Relaxed structures from a DFT study of Cl at the Σ13 (431)[-111] symmetric tilt grain boundary in bcc Mo

They can include metastable forms and reference structures, such as a clean host or a free molecule. Learned potentials proposed many of the starting structures, and made any amorphous part.

A periodic cell (ClMo160), relaxed in r2SCAN with the first 24 atoms held:
161
Lattice="10.9146 0 0 -4.5478 9.2756 0 0 0 25.2111" pbc="T T T"
Mo 1.447 1.663 0.618
Mo 4.175 1.663 0.618
Mo 6.904 1.663 0.618
Mo 9.633 1.663 0.618
Mo -2.049 4.208 0.898
Mo 0.68 4.208 0.898
Mo 3.409 4.208 0.898
Mo 6.138 4.208 0.898
Mo -2.865 6.838 1.715
Mo -0.137 6.838 1.715
Mo 2.592 6.838 1.715
Mo 5.321 6.838 1.715
Mo -0.591 2.2 23.496
Mo 2.138 2.2 23.496
Mo 4.866 2.2 23.496
Mo 7.595 2.2 23.496
Mo -4.323 8.845 24.313
Mo -1.594 8.845 24.313
Mo 1.135 8.845 24.313
Mo 3.864 8.845 24.313
Mo -0.827 6.301 24.593
Mo 1.902 6.301 24.593
Mo 4.63 6.301 24.593
Mo 7.359 6.301 24.593
Mo -3.894 9.235 2.317
Mo -1.164 9.235 2.315
Mo 1.564 9.235 2.317
Mo 4.293 9.235 2.315
Mo -0.272 2.505 2.931
Mo 2.458 2.505 2.931
Mo 5.187 2.505 2.93
Mo 7.915 2.506 2.931
Mo -1.13 4.961 3.442
Mo 1.597 4.961 3.443
Mo 4.328 4.962 3.442
Mo 7.054 4.961 3.443
Mo -2.056 7.457 4.139
Mo 0.67 7.46 4.145
Mo 3.402 7.459 4.144
Mo 6.129 7.462 4.148
Mo 1.573 0.687 4.75
Mo 4.302 0.686 4.752
Mo 7.031 0.686 4.751
Mo 9.757 0.688 4.753
Mo 0.647 3.188 5.354
Mo 3.376 3.187 5.353
Mo 6.105 3.188 5.355
Mo 8.832 3.188 5.358
Mo 2.494 5.667 5.949
Mo 7.954 5.666 5.949
Mo -0.234 5.667 5.951
Mo 5.221 5.664 5.952
Mo -3.897 8.168 6.596
Mo -1.165 8.17 6.602
Mo 1.57 8.17 6.596
Mo 4.285 8.172 6.608
Mo -0.238 1.385 7.193
Mo 2.498 1.385 7.192
Mo 5.233 1.385 7.192
Mo 7.951 1.388 7.2
Mo -1.162 3.887 7.809
Mo 1.566 3.886 7.803
Mo 4.297 3.893 7.807
Mo 7.022 3.887 7.811
Mo -2.069 6.374 8.425
Mo 0.665 6.376 8.427
Mo 3.384 6.383 8.422
Mo 6.111 6.37 8.42
Mo -0.229 8.861 9.048
Mo -3.004 8.864 9.066
Mo 2.457 8.882 9.113
Mo 5.168 8.867 9.084
Mo 0.671 2.08 9.61
Mo 3.426 2.088 9.599
Mo 6.139 2.072 9.633
Mo 8.857 2.082 9.624
Mo -0.225 4.601 10.281
Mo 2.489 4.616 10.278
Mo 5.217 4.605 10.277
Mo 7.956 4.601 10.273
Mo -1.244 6.995 10.875
Mo 1.468 7.027 10.883
Mo 4.189 6.999 10.884
Mo 6.923 6.985 10.865
Mo 2.603 0.285 11.348
Mo 10.518 0.273 11.513
Mo 5.197 0.362 11.637
Mo 7.903 0.367 11.636
Mo -1.047 2.928 12
Mo 1.722 2.945 11.954
Mo 4.433 2.899 11.996
Mo 7.159 2.92 11.99
Cl 1.258 0.77 13.145
Mo -3.282 7.578 13.211
Mo -0.534 7.645 13.224
Mo 2.184 7.626 13.218
Mo 4.882 7.608 13.23
Mo 0.214 5.112 13.497
Mo 2.942 5.082 13.472
Mo 5.679 5.09 13.476
Mo 8.403 5.109 13.476
Mo 6.491 2.471 14.347
Mo 3.789 2.517 14.394
Mo 9.181 2.495 14.36
Mo 1.009 2.664 14.484
Mo 7.525 0.056 14.948
Mo 4.814 0.064 14.967
Mo 10.232 0.077 14.987
Mo 2.146 0.014 15.162
Mo -1.562 6.776 15.564
Mo 1.166 6.793 15.562
Mo 3.904 6.786 15.551
Mo 6.622 6.779 15.565
Mo 4.75 4.331 16.07
Mo 7.471 4.333 16.081
Mo -0.731 4.36 16.109
Mo 2.03 4.372 16.122
Mo 0.212 1.833 16.839
Mo 2.964 1.849 16.835
Mo 5.689 1.821 16.802
Mo 8.409 1.832 16.797
Mo -3.403 8.586 17.428
Mo -0.651 8.584 17.439
Mo 2.059 8.595 17.4
Mo 4.784 8.601 17.383
Mo -2.49 6.095 18.009
Mo 0.242 6.097 18.007
Mo 2.979 6.099 18.003
Mo 5.7 6.094 18.002
Mo -1.613 3.607 18.601
Mo 1.12 3.612 18.61
Mo 3.86 3.609 18.606
Mo 6.579 3.605 18.591
Mo 2.061 1.087 19.275
Mo 4.793 1.086 19.271
Mo 7.516 1.084 19.261
Mo 10.24 1.084 19.271
Mo -1.608 7.869 19.861
Mo 1.125 7.871 19.862
Mo 3.846 7.871 19.852
Mo 6.569 7.868 19.86
Mo -0.691 5.368 20.458
Mo 2.039 5.369 20.456
Mo 4.769 5.364 20.454
Mo 7.495 5.366 20.457
Mo 0.224 2.86 21.072
Mo 2.955 2.861 21.072
Mo 5.686 2.859 21.07
Mo 8.409 2.86 21.066
Mo 1.156 0.349 21.771
Mo 3.885 0.35 21.769
Mo 6.614 0.349 21.767
Mo 9.339 0.351 21.767
Mo -2.537 7.165 22.284
Mo 0.193 7.165 22.281
Mo 2.923 7.165 22.279
Mo 5.65 7.167 22.279
Mo -1.618 4.611 22.893
Mo 1.11 4.611 22.894
Mo 3.84 4.611 22.891
Mo 6.568 4.611 22.892

A periodic cell (ClMo160), relaxed in r2SCAN with the first 24 atoms held:
161
Lattice="10.9146 0 0 -4.5478 9.2756 0 0 0 25.2111" pbc="T T T"
Mo 1.447 1.663 0.618
Mo 4.175 1.663 0.618
Mo 6.904 1.663 0.618
Mo 9.633 1.663 0.618
Mo -2.049 4.208 0.898
Mo 0.68 4.208 0.898
Mo 3.409 4.208 0.898
Mo 6.138 4.208 0.898
Mo -2.865 6.838 1.715
Mo -0.137 6.838 1.715
Mo 2.592 6.838 1.715
Mo 5.321 6.838 1.715
Mo -0.591 2.2 23.496
Mo 2.138 2.2 23.496
Mo 4.866 2.2 23.496
Mo 7.595 2.2 23.496
Mo -4.323 8.845 24.313
Mo -1.594 8.845 24.313
Mo 1.135 8.845 24.313
Mo 3.864 8.845 24.313
Mo -0.827 6.301 24.593
Mo 1.902 6.301 24.593
Mo 4.63 6.301 24.593
Mo 7.359 6.301 24.593
Mo -3.893 9.235 2.314
Mo -1.164 9.235 2.314
Mo 1.562 9.236 2.314
Mo 4.291 9.236 2.313
Mo -0.272 2.506 2.928
Mo 2.459 2.506 2.928
Mo 5.186 2.507 2.93
Mo 7.913 2.507 2.929
Mo -1.131 4.963 3.441
Mo 1.598 4.961 3.44
Mo 4.326 4.962 3.439
Mo 7.056 4.963 3.44
Mo -2.055 7.459 4.14
Mo 0.671 7.461 4.143
Mo 3.396 7.461 4.141
Mo 6.128 7.459 4.138
Mo 1.574 0.686 4.747
Mo 4.303 0.687 4.75
Mo 7.027 0.69 4.748
Mo 9.758 0.688 4.745
Mo 0.648 3.19 5.347
Mo 8.833 3.19 5.35
Mo 3.377 3.188 5.354
Mo 6.101 3.192 5.351
Mo -0.234 5.669 5.947
Mo 2.491 5.666 5.946
Mo 5.222 5.667 5.944
Mo 7.952 5.671 5.947
Mo -3.888 8.169 6.588
Mo -1.159 8.173 6.597
Mo 1.557 8.175 6.607
Mo 4.28 8.171 6.59
Mo -0.233 1.386 7.182
Mo 2.504 1.385 7.187
Mo 5.226 1.387 7.199
Mo 7.94 1.393 7.184
Mo -1.161 3.89 7.796
Mo 1.57 3.891 7.804
Mo 4.292 3.889 7.807
Mo 7.022 3.887 7.804
Mo -2.064 6.378 8.423
Mo 0.663 6.388 8.424
Mo 3.379 6.372 8.42
Mo 6.114 6.371 8.414
Mo 5.165 8.84 9
Mo -2.962 8.864 9.046
Mo -0.261 8.883 9.107
Mo 2.447 8.881 9.115
Mo 0.694 2.088 9.59
Mo 3.418 2.071 9.623
Mo 6.131 2.091 9.623
Mo 8.861 2.078 9.606
Mo -0.235 4.629 10.256
Mo 2.492 4.608 10.278
Mo 5.22 4.611 10.27
Mo 7.956 4.609 10.264
Mo -1.249 7.029 10.882
Mo 1.477 7.016 10.89
Mo 4.194 6.996 10.88
Mo 6.951 6.985 10.866
Mo 10.667 0.19 11.259
Mo 7.866 0.316 11.542
Mo 2.523 0.362 11.599
Mo 5.184 0.377 11.658
Mo -1.084 2.982 11.916
Mo 1.736 2.901 11.96
Mo 4.433 2.926 11.987
Mo 7.154 2.906 11.991
Mo -0.531 7.636 13.219
Mo 2.214 7.649 13.219
Mo -3.262 7.676 13.22
Mo 4.93 7.65 13.213
Cl -0.402 1.158 13.273
Mo -2.52 5.141 13.482
Mo 0.23 5.109 13.46
Mo 2.955 5.104 13.471
Mo 5.683 5.136 13.455
Mo 1.117 2.536 14.43
Mo 3.773 2.485 14.355
Mo 6.474 2.491 14.361
Mo 9.126 2.636 14.464
Mo 2.147 0.038 15.001
Mo 4.815 0.06 14.951
Mo 7.525 0.069 14.975
Mo 5.728 9.26 15.19
Mo -1.557 6.782 15.559
Mo 1.176 6.788 15.552
Mo 3.898 6.788 15.564
Mo 6.628 6.775 15.571
Mo -0.706 4.348 16.1
Mo 4.748 4.339 16.081
Mo 2.037 4.352 16.104
Mo 7.449 4.36 16.107
Mo 2.967 1.829 16.813
Mo 5.683 1.828 16.801
Mo 8.401 1.823 16.835
Mo 0.235 1.844 16.862
Mo -3.381 8.582 17.442
Mo -0.667 8.59 17.408
Mo 2.049 8.592 17.398
Mo 4.763 8.569 17.464
Mo -2.485 6.09 18.006
Mo 0.241 6.098 18.005
Mo 2.966 6.087 18.004
Mo 5.693 6.09 18.016
Mo -1.612 3.611 18.609
Mo 1.125 3.608 18.611
Mo 3.854 3.6 18.6
Mo 6.574 3.603 18.602
Mo 2.064 1.082 19.276
Mo 4.786 1.081 19.266
Mo 7.505 1.086 19.278
Mo 10.245 1.083 19.285
Mo -1.607 7.869 19.865
Mo 1.117 7.867 19.854
Mo 3.838 7.867 19.865
Mo 6.579 7.863 19.867
Mo -0.691 5.365 20.459
Mo 2.038 5.363 20.459
Mo 4.765 5.363 20.46
Mo 7.494 5.366 20.459
Mo 0.224 2.859 21.075
Mo 2.954 2.858 21.071
Mo 5.68 2.859 21.072
Mo 8.409 2.859 21.073
Mo 1.155 0.347 21.773
Mo 3.884 0.346 21.769
Mo 6.609 0.349 21.77
Mo 9.34 0.347 21.774
Mo -2.536 7.163 22.286
Mo 0.191 7.163 22.281
Mo 2.917 7.163 22.282
Mo 5.648 7.163 22.284
Mo -1.619 4.609 22.895
Mo 1.11 4.61 22.895
Mo 3.84 4.609 22.896
Mo 6.568 4.61 22.895

A periodic cell (ClMo159), relaxed in r2SCAN with the first 24 atoms held:
160
Lattice="10.9146 0 0 -4.5478 9.2756 0 0 0 25.2111" pbc="T T T"
Mo 1.447 1.663 0.618
Mo 4.175 1.663 0.618
Mo 6.904 1.663 0.618
Mo 9.633 1.663 0.618
Mo -2.049 4.208 0.898
Mo 0.68 4.208 0.898
Mo 3.409 4.208 0.898
Mo 6.138 4.208 0.898
Mo -2.865 6.838 1.715
Mo -0.137 6.838 1.715
Mo 2.592 6.838 1.715
Mo 5.321 6.838 1.715
Mo -0.591 2.2 23.496
Mo 2.138 2.2 23.496
Mo 4.866 2.2 23.496
Mo 7.595 2.2 23.496
Mo -4.323 8.845 24.313
Mo -1.594 8.845 24.313
Mo 1.135 8.845 24.313
Mo 3.864 8.845 24.313
Mo -0.827 6.301 24.593
Mo 1.902 6.301 24.593
Mo 4.63 6.301 24.593
Mo 7.359 6.301 24.593
Mo -3.883 9.246 2.334
Mo -1.155 9.246 2.335
Mo 1.572 9.246 2.335
Mo 4.302 9.248 2.333
Mo -0.251 2.522 2.946
Mo 2.477 2.521 2.946
Mo 5.208 2.521 2.947
Mo 7.934 2.522 2.946
Mo -1.106 4.98 3.456
Mo 1.621 4.984 3.464
Mo 4.354 4.981 3.46
Mo 7.082 4.982 3.457
Mo -2.031 7.486 4.167
Mo 0.692 7.489 4.166
Mo 3.421 7.49 4.16
Mo 6.151 7.487 4.161
Mo 1.608 0.717 4.784
Mo 4.337 0.715 4.785
Mo 7.062 0.717 4.788
Mo 9.79 0.724 4.786
Mo 0.689 3.22 5.387
Mo 3.419 3.213 5.384
Mo 6.149 3.216 5.387
Mo 8.876 3.229 5.379
Mo -0.183 5.716 5.984
Mo 2.541 5.705 5.955
Mo 5.273 5.707 5.966
Mo 8 5.713 5.971
Mo -3.85 8.233 6.645
Mo -1.119 8.23 6.649
Mo 4.343 8.239 6.634
Mo 1.611 8.228 6.657
Mo -0.179 1.445 7.245
Mo 2.556 1.434 7.253
Mo 5.285 1.427 7.264
Mo 8.005 1.434 7.259
Mo -1.09 3.947 7.842
Mo 1.64 3.942 7.844
Mo 4.375 3.919 7.832
Mo 7.091 3.934 7.834
Mo 3.502 6.431 8.349
Mo -2.005 6.463 8.444
Mo 0.721 6.458 8.448
Mo 6.196 6.457 8.434
Mo -2.948 8.973 9.169
Mo -0.243 8.969 9.195
Mo 5.247 8.967 9.18
Mo 2.51 8.94 9.251
Mo 0.761 2.15 9.688
Mo 3.483 2.132 9.695
Mo 6.226 2.117 9.709
Mo 8.95 2.152 9.689
Mo 2.599 4.723 10.247
Mo 5.31 4.703 10.246
Mo -0.196 4.704 10.28
Mo 8.03 4.703 10.252
Cl 1.834 7.02 10.735
Mo 4.244 7.101 10.821
Mo -1.262 7.103 10.878
Mo 7 7.108 10.877
Mo -0.133 0.489 11.783
Mo 2.581 0.491 11.823
Mo 5.335 0.581 11.943
Mo 8.076 0.601 11.945
Mo -0.963 3.037 11.995
Mo 4.485 3.029 11.997
Mo 1.758 3.053 11.994
Mo 7.213 3.075 11.995
Mo 2.048 7.462 13.113
Mo -3.361 7.563 13.233
Mo 4.831 7.551 13.183
Mo -0.678 7.531 13.254
Mo 0.126 4.993 13.596
Mo 2.879 4.979 13.604
Mo 5.614 5.027 13.566
Mo 8.337 5.023 13.559
Mo 1.002 2.396 14.307
Mo 3.733 2.402 14.317
Mo 6.456 2.406 14.298
Mo 9.18 2.393 14.307
Mo 2.862 9.231 14.823
Mo 1.983 0.005 14.923
Mo 0.167 9.265 14.892
Mo 5.609 9.271 14.889
Mo 1.107 6.735 15.527
Mo 3.813 6.74 15.526
Mo -1.632 6.732 15.562
Mo 6.55 6.734 15.554
Mo -0.752 4.261 16.075
Mo 1.976 4.26 16.084
Mo 4.712 4.263 16.08
Mo 7.434 4.263 16.073
Mo 5.637 1.752 16.744
Mo 8.35 1.759 16.747
Mo 0.165 1.758 16.758
Mo 2.901 1.758 16.758
Mo 4.708 8.547 17.35
Mo -3.471 8.544 17.372
Mo -0.734 8.538 17.374
Mo 1.992 8.538 17.353
Mo -2.537 6.035 17.986
Mo 0.193 6.036 17.983
Mo 2.92 6.04 17.975
Mo 5.646 6.041 17.977
Mo -1.65 3.546 18.575
Mo 1.081 3.548 18.578
Mo 3.813 3.548 18.576
Mo 6.538 3.548 18.576
Mo 2.019 1.043 19.24
Mo 4.749 1.042 19.237
Mo 7.475 1.041 19.235
Mo 10.201 1.042 19.238
Mo -1.646 7.837 19.83
Mo 1.084 7.837 19.827
Mo 3.81 7.837 19.826
Mo 6.535 7.837 19.827
Mo -0.718 5.335 20.437
Mo 2.011 5.335 20.435
Mo 4.737 5.334 20.433
Mo 7.465 5.335 20.433
Mo 0.202 2.832 21.048
Mo 5.66 2.832 21.05
Mo 8.389 2.832 21.047
Mo 2.932 2.831 21.05
Mo 1.134 0.33 21.755
Mo 3.865 0.329 21.755
Mo 6.592 0.33 21.753
Mo 9.32 0.33 21.754
Mo -2.555 7.15 22.265
Mo 0.175 7.149 22.265
Mo 2.903 7.148 22.263
Mo 5.631 7.149 22.264
Mo -1.63 4.604 22.879
Mo 1.1 4.603 22.881
Mo 3.829 4.604 22.88
Mo 6.557 4.603 22.879

A periodic cell (ClMo159), relaxed in r2SCAN with the first 24 atoms held:
160
Lattice="10.9146 0 0 -4.5478 9.2756 0 0 0 25.2111" pbc="T T T"
Mo 1.447 1.663 0.618
Mo 4.175 1.663 0.618
Mo 6.904 1.663 0.618
Mo 9.633 1.663 0.618
Mo -2.049 4.208 0.898
Mo 0.68 4.208 0.898
Mo 3.409 4.208 0.898
Mo 6.138 4.208 0.898
Mo -2.865 6.838 1.715
Mo -0.137 6.838 1.715
Mo 2.592 6.838 1.715
Mo 5.321 6.838 1.715
Mo -0.591 2.2 23.496
Mo 2.138 2.2 23.496
Mo 4.866 2.2 23.496
Mo 7.595 2.2 23.496
Mo -4.323 8.845 24.313
Mo -1.594 8.845 24.313
Mo 1.135 8.845 24.313
Mo 3.864 8.845 24.313
Mo -0.827 6.301 24.593
Mo 1.902 6.301 24.593
Mo 4.63 6.301 24.593
Mo 7.359 6.301 24.593
Mo -3.892 9.244 2.325
Mo -1.167 9.247 2.328
Mo 1.564 9.245 2.329
Mo 4.29 9.247 2.327
Mo -0.268 2.521 2.94
Mo 2.458 2.524 2.947
Mo 5.193 2.522 2.941
Mo 7.919 2.526 2.941
Mo -1.117 4.978 3.457
Mo 1.606 4.983 3.46
Mo 4.335 4.981 3.452
Mo 7.065 4.982 3.454
Mo -2.054 7.488 4.158
Mo 0.672 7.489 4.156
Mo 3.403 7.486 4.159
Mo 6.129 7.49 4.159
Mo 1.584 0.72 4.776
Mo 4.309 0.72 4.769
Mo 7.043 0.717 4.774
Mo 9.771 0.726 4.768
Mo 0.669 3.23 5.394
Mo 3.39 3.222 5.37
Mo 6.115 3.224 5.38
Mo 8.847 3.224 5.379
Mo -0.222 5.714 5.967
Mo 2.508 5.708 5.964
Mo 5.242 5.702 5.962
Mo 7.968 5.712 5.962
Mo -3.89 8.223 6.632
Mo -1.155 8.228 6.638
Mo 1.56 8.236 6.628
Mo 4.298 8.215 6.64
Mo -0.223 1.431 7.222
Mo 2.511 1.44 7.224
Mo 5.243 1.445 7.223
Mo 7.97 1.433 7.226
Mo -1.14 3.94 7.828
Mo 1.596 3.942 7.849
Mo 4.298 3.942 7.838
Mo 7.057 3.943 7.831
Mo 0.688 6.428 8.426
Mo 6.137 6.434 8.433
Mo -2.058 6.461 8.436
Mo 3.407 6.474 8.39
Mo -2.995 8.941 9.146
Mo -0.264 8.976 9.146
Mo 2.456 8.965 9.145
Mo 5.207 8.954 9.154
Mo 0.713 2.133 9.637
Mo 3.442 2.094 9.661
Mo 6.171 2.14 9.66
Mo 8.894 2.124 9.661
Mo -0.227 4.704 10.246
Mo 5.233 4.678 10.24
Mo 7.996 4.685 10.261
Mo 1.467 7.133 10.811
Mo 4.248 7.157 10.837
Mo -1.241 7.111 10.876
Mo 6.953 7.081 10.884
Cl 2.819 5.047 11.196
Mo -0.218 0.449 11.739
Mo 7.953 0.448 11.733
Mo 2.481 0.464 11.743
Mo 5.237 0.466 11.758
Mo 1.736 2.994 11.927
Mo 4.503 2.942 11.999
Mo -0.982 2.999 11.972
Mo 7.204 2.994 11.986
Mo -3.285 7.586 13.222
Mo -0.56 7.567 13.224
Mo 2.171 7.568 13.216
Mo 4.901 7.571 13.22
Mo 8.392 5.037 13.526
Mo 0.175 5.018 13.571
Mo 5.704 5.044 13.56
Mo 2.972 4.994 13.675
Mo 1.047 2.399 14.253
Mo 3.764 2.396 14.329
Mo 6.493 2.405 14.314
Mo 9.226 2.403 14.303
Mo 2.047 0.006 14.929
Mo 10.234 0.004 14.925
Mo 0.235 9.269 14.925
Mo 2.956 9.269 14.91
Mo -1.579 6.741 15.56
Mo 1.151 6.732 15.564
Mo 3.882 6.738 15.567
Mo 6.608 6.735 15.557
Mo -0.71 4.261 16.058
Mo 2.009 4.261 16.096
Mo 4.756 4.261 16.096
Mo 7.477 4.268 16.069
Mo 0.208 1.762 16.767
Mo 2.935 1.766 16.76
Mo 5.674 1.764 16.762
Mo 8.399 1.767 16.762
Mo -3.424 8.546 17.383
Mo -0.692 8.544 17.384
Mo 2.038 8.544 17.383
Mo 4.761 8.547 17.383
Mo -2.494 6.04 17.985
Mo 0.228 6.041 17.989
Mo 2.959 6.04 17.993
Mo 5.691 6.043 17.992
Mo -1.617 3.552 18.577
Mo 1.112 3.552 18.577
Mo 3.845 3.552 18.582
Mo 6.575 3.552 18.581
Mo 2.05 1.044 19.246
Mo 4.777 1.045 19.245
Mo 7.504 1.045 19.244
Mo 10.233 1.045 19.239
Mo -1.62 7.837 19.838
Mo 1.109 7.837 19.839
Mo 3.84 7.839 19.839
Mo 6.567 7.835 19.837
Mo -0.695 5.334 20.44
Mo 2.032 5.333 20.441
Mo 4.762 5.332 20.44
Mo 7.492 5.334 20.44
Mo 0.22 2.831 21.052
Mo 2.949 2.832 21.054
Mo 5.679 2.832 21.055
Mo 8.409 2.832 21.05
Mo 1.148 0.331 21.756
Mo 3.878 0.33 21.76
Mo 6.607 0.33 21.76
Mo 9.335 0.329 21.76
Mo -2.541 7.149 22.27
Mo 0.187 7.148 22.269
Mo 2.916 7.147 22.269
Mo 5.646 7.147 22.27
Mo -1.618 4.601 22.885
Mo 1.11 4.601 22.885
Mo 3.84 4.602 22.884
Mo 6.569 4.602 22.884

A periodic cell (ClMo160), relaxed in r2SCAN with the first 24 atoms held:
161
Lattice="10.9146 0 0 -4.5478 9.2756 0 0 0 25.2111" pbc="T T T"
Mo 1.447 1.663 0.618
Mo 4.175 1.663 0.618
Mo 6.904 1.663 0.618
Mo 9.633 1.663 0.618
Mo -2.049 4.208 0.898
Mo 0.68 4.208 0.898
Mo 3.409 4.208 0.898
Mo 6.138 4.208 0.898
Mo -2.865 6.838 1.715
Mo -0.137 6.838 1.715
Mo 2.592 6.838 1.715
Mo 5.321 6.838 1.715
Mo -0.591 2.2 23.496
Mo 2.138 2.2 23.496
Mo 4.866 2.2 23.496
Mo 7.595 2.2 23.496
Mo -4.323 8.845 24.313
Mo -1.594 8.845 24.313
Mo 1.135 8.845 24.313
Mo 3.864 8.845 24.313
Mo -0.827 6.301 24.593
Mo 1.902 6.301 24.593
Mo 4.63 6.301 24.593
Mo 7.359 6.301 24.593
Mo -3.886 9.237 2.322
Mo -1.158 9.238 2.322
Mo 1.571 9.239 2.32
Mo 4.3 9.239 2.321
Mo -0.255 2.507 2.934
Mo 2.473 2.506 2.933
Mo 5.202 2.508 2.933
Mo 7.93 2.507 2.932
Mo -1.115 4.966 3.444
Mo 1.616 4.969 3.449
Mo 4.347 4.966 3.444
Mo 7.074 4.966 3.444
Mo 0.683 7.469 4.149
Mo 3.42 7.471 4.143
Mo 6.148 7.47 4.142
Mo -2.04 7.466 4.152
Mo 1.598 0.693 4.772
Mo 4.327 0.693 4.768
Mo 7.053 0.695 4.766
Mo 9.783 0.698 4.765
Mo 0.68 3.19 5.353
Mo 3.416 3.185 5.352
Mo 6.143 3.191 5.357
Mo 8.863 3.2 5.358
Mo 2.537 5.68 5.936
Mo 5.263 5.679 5.948
Mo 7.981 5.692 5.946
Mo -0.192 5.689 5.959
Mo -3.866 8.204 6.631
Mo -1.135 8.202 6.636
Mo 1.603 8.198 6.609
Mo 4.342 8.196 6.598
Mo -0.199 1.392 7.234
Mo 2.537 1.403 7.227
Mo 5.27 1.396 7.237
Mo 8.001 1.404 7.22
Mo -1.139 3.873 7.755
Mo 1.64 3.872 7.763
Mo 4.376 3.878 7.782
Mo 7.074 3.882 7.822
Mo -2.049 6.419 8.403
Mo 0.713 6.403 8.385
Mo 3.449 6.4 8.38
Mo 6.149 6.43 8.413
Mo 2.614 8.894 9.026
Mo -0.277 8.916 9.108
Mo -2.975 8.928 9.176
Mo 5.232 8.933 9.184
Mo 0.768 2.084 9.679
Mo 3.51 2.074 9.705
Mo 6.237 2.099 9.702
Mo 8.942 2.083 9.726
Mo -0.204 4.575 10.011
Mo 2.665 4.576 10.122
Mo 5.321 4.671 10.226
Mo 8.007 4.696 10.21
Mo -1.405 7.008 10.891
Mo 4.115 6.984 10.852
Mo 6.851 7.11 10.887
Cl 1.244 8.313 10.858
Mo 1.103 6.032 11.543
Mo 2.603 0.515 11.856
Mo -0.018 0.622 11.951
Mo 1.775 3.125 12.006
Mo 4.494 3.085 12.016
Mo 7.267 3.123 12.004
Mo -0.907 3.211 12.002
Mo 8.277 0.678 12.145
Mo 5.453 0.73 12.489
Mo -3.389 7.582 13.222
Mo 4.803 7.596 13.178
Mo -0.708 7.529 13.256
Mo 2.09 7.615 13.254
Mo 2.912 5.034 13.64
Mo 5.595 5.06 13.582
Mo 8.316 5.051 13.611
Mo 0.127 5.013 13.765
Mo 1.029 2.442 14.33
Mo 9.211 2.447 14.301
Mo 6.485 2.499 14.338
Mo 3.724 2.475 14.352
Mo 1.977 0.041 14.926
Mo 7.451 0.045 14.936
Mo 10.162 0.039 14.896
Mo 4.701 0.048 14.957
Mo -1.641 6.782 15.595
Mo 1.103 6.788 15.586
Mo 3.826 6.787 15.567
Mo 6.542 6.78 15.57
Mo -0.756 4.285 16.149
Mo 1.988 4.3 16.145
Mo 4.713 4.308 16.118
Mo 7.438 4.305 16.108
Mo 0.165 1.791 16.781
Mo 2.896 1.796 16.792
Mo 5.629 1.803 16.786
Mo 8.357 1.795 16.779
Mo -3.473 8.578 17.387
Mo -0.74 8.572 17.404
Mo 1.991 8.579 17.402
Mo 4.722 8.578 17.39
Mo -2.547 6.07 18.013
Mo 0.187 6.069 18.023
Mo 2.923 6.074 18.008
Mo 5.647 6.072 18.003
Mo -1.645 3.577 18.603
Mo 1.089 3.575 18.612
Mo 3.816 3.577 18.609
Mo 6.541 3.577 18.605
Mo 2.016 1.071 19.261
Mo 4.747 1.071 19.264
Mo 7.478 1.07 19.26
Mo 10.205 1.068 19.257
Mo -1.647 7.864 19.848
Mo 1.088 7.861 19.856
Mo 3.816 7.861 19.851
Mo 6.54 7.86 19.85
Mo -0.718 5.357 20.457
Mo 2.013 5.356 20.457
Mo 4.739 5.355 20.455
Mo 7.466 5.355 20.455
Mo 0.203 2.849 21.066
Mo 2.933 2.847 21.067
Mo 5.661 2.848 21.067
Mo 8.39 2.847 21.067
Mo 1.134 0.34 21.765
Mo 3.863 0.339 21.767
Mo 6.592 0.341 21.766
Mo 9.321 0.341 21.766
Mo -2.556 7.158 22.279
Mo 0.173 7.159 22.277
Mo 2.904 7.159 22.279
Mo 5.632 7.159 22.276
Mo -1.63 4.607 22.894
Mo 1.099 4.607 22.893
Mo 3.828 4.608 22.893
Mo 6.555 4.608 22.892
